Relaxed structures from a DFT study of cleavage through a sheet of P on Si sites in the (100) plane of Si (Fd-3m); 1.69 P per nm² or 1 per 4 primitive cells of the plane, neutral cell, cut between atomic planes 1.36 Å apart

They can include metastable forms, forms that only their symmetry keeps from distorting, and reference structures, such as a clean host or a free molecule. Many lattices were held, and may come from another functional. Learned potentials proposed many of the starting structures, and made any amorphous part.

A slab (1 P and 55 Si atoms), relaxed in r2SCAN with the first 16 atoms held:
56
Lattice="7.6933 0 0 0 7.6933 0 0 0 30.2" pbc="T T F"
Si 0 0 13.05
Si 3.847 0 13.05
Si 0 3.847 13.05
Si 3.847 3.847 13.05
Si 1.923 0 14.41
Si 5.77 0 14.41
Si 1.923 3.847 14.41
Si 5.77 3.847 14.41
Si 1.923 1.923 15.77
Si 5.77 1.923 15.77
Si 1.923 5.77 15.77
Si 5.77 5.77 15.77
Si 0 1.923 17.13
Si 3.847 1.923 17.13
Si 0 5.77 17.13
Si 3.847 5.77 17.13
Si 4.477 1.924 6.125
Si 7.056 5.77 6.132
Si 6.7 1.924 6.844
Si 4.835 5.77 6.847
Si 3.955 0.106 7.576
Si 3.954 3.741 7.576
Si 7.584 3.95 7.577
Si 7.584 7.591 7.576
Si 1.923 0.001 8.822
Si 1.923 3.847 8.822
Si 5.769 0.002 9.11
Si 5.769 3.847 9.11
Si 1.894 1.924 10.229
Si 1.951 5.77 10.229
Si 5.739 1.924 10.438
Si 5.799 5.771 10.436
Si 0.019 1.923 11.69
Si 3.779 1.923 11.693
Si 0.066 5.77 11.692
Si 3.826 5.77 11.689
Si 3.901 0 18.478
Si 7.663 0 18.485
Si 3.892 3.847 18.498
Si 7.652 3.847 18.491
Si 1.942 0 19.734
Si 1.922 3.846 19.756
Si 5.776 0 19.94
Si 5.775 3.846 19.969
Si 1.9 1.914 21.058
Si 1.9 5.778 21.058
Si 5.801 1.904 21.367
Si 5.802 5.788 21.367
Si 0.15 1.931 22.598
Si 3.742 1.916 22.575
Si 0.15 5.762 22.598
Si 3.743 5.776 22.575
Si 2.781 3.846 23.416
Si 2.85 -0.001 23.528
P 0.605 -0.001 23.836
Si 0.549 3.846 23.983

A slab (1 P and 55 Si atoms, net moment 1 μB), relaxed in r2SCAN with the first 16 atoms held:
56
Lattice="7.6933 0 0 0 7.6933 0 0 0 30.2" pbc="T T F"
Si 0 0 13.05
Si 3.847 0 13.05
Si 0 3.847 13.05
Si 3.847 3.847 13.05
Si 1.923 0 14.41
Si 5.77 0 14.41
Si 1.923 3.847 14.41
Si 5.77 3.847 14.41
Si 1.923 1.923 15.77
Si 5.77 1.923 15.77
Si 1.923 5.77 15.77
Si 5.77 5.77 15.77
Si 0 1.923 17.13
Si 3.847 1.923 17.13
Si 0 5.77 17.13
Si 3.847 5.77 17.13
Si 4.477 1.931 6.126
Si 7.058 5.772 6.126
Si 6.699 1.926 6.84
Si 4.836 5.777 6.84
Si 3.952 0.111 7.57
Si 3.955 3.748 7.578
Si 7.583 3.953 7.575
Si 7.582 7.59 7.574
Si 1.921 0.002 8.82
Si 1.921 3.848 8.821
Si 5.769 3.841 9.112
Si 5.767 7.687 9.109
Si 1.893 1.924 10.228
Si 1.951 5.771 10.228
Si 5.737 1.917 10.439
Si 5.8 5.765 10.438
Si 0.019 1.923 11.69
Si 3.777 1.923 11.693
Si 0.067 5.77 11.693
Si 3.825 5.77 11.69
Si 3.904 0 18.473
Si 7.66 0 18.483
Si 3.886 3.847 18.501
Si 7.644 3.847 18.496
Si 1.944 0 19.719
Si 1.914 3.847 19.757
Si 5.775 0 19.939
Si 5.765 3.847 19.975
Si 1.895 1.909 21.048
Si 1.895 5.785 21.048
Si 5.784 1.901 21.37
Si 5.784 5.793 21.37
Si 0.146 1.903 22.592
Si 3.717 1.882 22.573
Si 0.146 5.792 22.593
Si 3.717 5.814 22.573
Si 2.77 3.848 23.348
Si 2.875 0.002 23.696
P 0.582 0 23.857
Si 0.562 3.847 23.938

A periodic cell of the crystal with a sheet of the guest (Si55P), relaxed in r2SCAN with its height free:
{"group": "C2", "cell": {"a": 10.88, "b": 10.88, "c": 19.157, "beta": 98.16}, "sites": [["P", "2b", 0, 0.2414, 0.5], ["Si", "2a", 0, 0.1158, 0], ["Si", "2a", 0, 0.6165, 0], ["Si", "2b", 0, 0.7414, 0.5], ["Si", "4c", 0.0343, 0.9927, 0.6421], ["Si", "4c", 0.0354, 0.8658, 0.1437], ["Si", "4c", 0.036, 0.3664, 0.1428], ["Si", "4c", 0.0367, 0.4901, 0.6421], ["Si", "4c", 0.071, 0.7414, 0.7836], ["Si", "4c", 0.0714, 0.2414, 0.7859], ["Si", "4c", 0.0714, 0.1166, 0.2856], ["Si", "4c", 0.0732, 0.6148, 0.2873], ["Si", "4c", 0.1068, 0.866, 0.4286], ["Si", "4c", 0.107, 0.4919, 0.9282], ["Si", "4c", 0.1071, 0.9908, 0.9283], ["Si", "4c", 0.1076, 0.3661, 0.4292], ["Si", "4c", 0.1424, 0.6167, 0.5714], ["Si", "4c", 0.1426, 0.7413, 0.0718], ["Si", "4c", 0.1429, 0.1167, 0.5708], ["Si", "4c", 0.1433, 0.2414, 0.0713], ["Si", "4c", 0.1784, 0.3663, 0.7145], ["Si", "4c", 0.1786, 0.9915, 0.2144], ["Si", "4c", 0.1787, 0.4913, 0.2146], ["Si", "4c", 0.1794, 0.8679, 0.7126], ["Si", "4c", 0.2136, 0.2401, 0.3578], ["Si", "4c", 0.2137, 0.6171, 0.8564], ["Si", "4c", 0.2143, 0.1161, 0.857], ["Si", "4c", 0.2154, 0.7427, 0.3577], ["Si", "4c", 0.2497, 0.9914, 0.4985], ["Si", "4c", 0.2499, 0.8665, 0.0004]]}
